Relaxed structures: P-3m1 CaI2(0001) on R-3m KLaTe2(0001)

2 cells of CaI2(0001) on 2 of KLaTe2(0001), with [11-20] along [11-20]; the film is strained by +4.9% and +4.9% in the plane and −4.4% along its normal. The learned potential PET-MAD placed the film on the substrate, for up to three pairs of terminations. DFT then relaxed up to 6 Å on each side of the interface, with the rest of the substrate held and the rest of the film rigid, and the same atoms of each slab alone.

The interface (6 Ca, 12 I, 6 K, 6 La and 12 Te atoms), relaxed in r2SCAN+rVV10:
42
Lattice="-2.3459 4.0632 0 -7.0376 -4.0632 0 0 0 56" pbc="T T F"
K -4.72 -0.019 6.616
Te -7.054 -1.367 8.54
Te -4.679 2.715 8.503
La -7.06 1.34 10.308
La -2.327 1.361 10.286
Te -4.692 0 12.066
Te 0 0 12.066
K -7.038 -1.354 14.33
K -2.346 -1.354 14.33
Te -4.692 -2.709 16.593
Te -2.346 1.354 16.593
La -4.692 0 18.373
La 0 0 18.373
Te -7.038 -1.354 20.153
Te -2.346 -1.354 20.153
K -4.692 -2.709 22.416
K -2.346 1.354 22.416
Te -4.692 0 24.68
Te 0 0 24.68
La -7.056 -1.364 26.459
La -2.326 -1.342 26.475
Te -4.726 -2.727 28.258
Te -2.312 1.375 28.26
K -4.676 0.011 30.099
I -7 -1.319 32.626
I -2.314 -1.325 32.621
Ca -4.673 -2.684 34.31
Ca -2.292 1.398 34.287
I -7.016 -4.038 35.974
I -4.639 0.044 35.964
I -6.995 -1.319 39.34
I -2.303 -1.319 39.34
Ca -4.647 -2.671 41.022
Ca -2.301 1.392 41.022
I -6.993 -4.024 42.7
I -4.647 0.039 42.7
I -6.998 -1.319 46.041
I -2.307 -1.319 46.041
Ca -4.65 -2.673 47.718
Ca -2.304 1.39 47.718
I -6.995 -4.024 49.381
I -4.649 0.039 49.381

The slab of R-3m KLaTe2(0001) alone (6 K, 6 La and 12 Te atoms), relaxed in r2SCAN+rVV10:
24
Lattice="-2.3459 4.0632 0 -7.0376 -4.0632 0 0 0 38.4" pbc="T T F"
K -4.72 -0.019 7.444
Te -4.679 2.715 9.331
Te -7.054 -1.367 9.368
La -7.06 1.34 11.136
La -2.327 1.361 11.114
Te -4.692 0 12.894
Te 0 0 12.894
K -7.038 -1.354 15.158
K -2.346 -1.354 15.158
Te -4.692 -2.709 17.421
Te -2.346 1.354 17.421
La -4.692 0 19.201
La 0 0 19.201
Te -7.038 -1.354 20.981
Te -2.346 -1.354 20.981
K -4.692 -2.709 23.244
K -2.346 1.354 23.244
Te -4.692 0 25.508
Te 0 0 25.508
La -7.056 -1.365 27.285
La -2.327 -1.343 27.288
Te -4.713 -2.72 29.081
Te -2.323 1.368 29.056
K -4.668 0.014 30.948

The strained slab of P-3m1 CaI2(0001) alone (6 Ca and 12 I atoms), relaxed in r2SCAN+rVV10:
18
Lattice="-2.3459 4.0632 0 -7.0376 -4.0632 0 0 0 30.24" pbc="T T F"
I -6.993 -1.319 6.768
I -2.301 -1.321 6.768
Ca -4.648 -2.674 8.434
Ca -2.301 1.387 8.435
I -6.99 -4.026 10.108
I -4.646 0.039 10.108
I -6.988 -1.322 13.432
I -2.297 -1.322 13.432
Ca -4.641 -2.674 15.113
Ca -2.295 1.389 15.113
I -6.987 -4.027 16.792
I -4.641 0.037 16.792
I -6.992 -1.321 20.133
I -2.3 -1.321 20.133
Ca -4.644 -2.675 21.81
Ca -2.298 1.388 21.81
I -6.989 -4.027 23.473
I -4.643 0.036 23.473
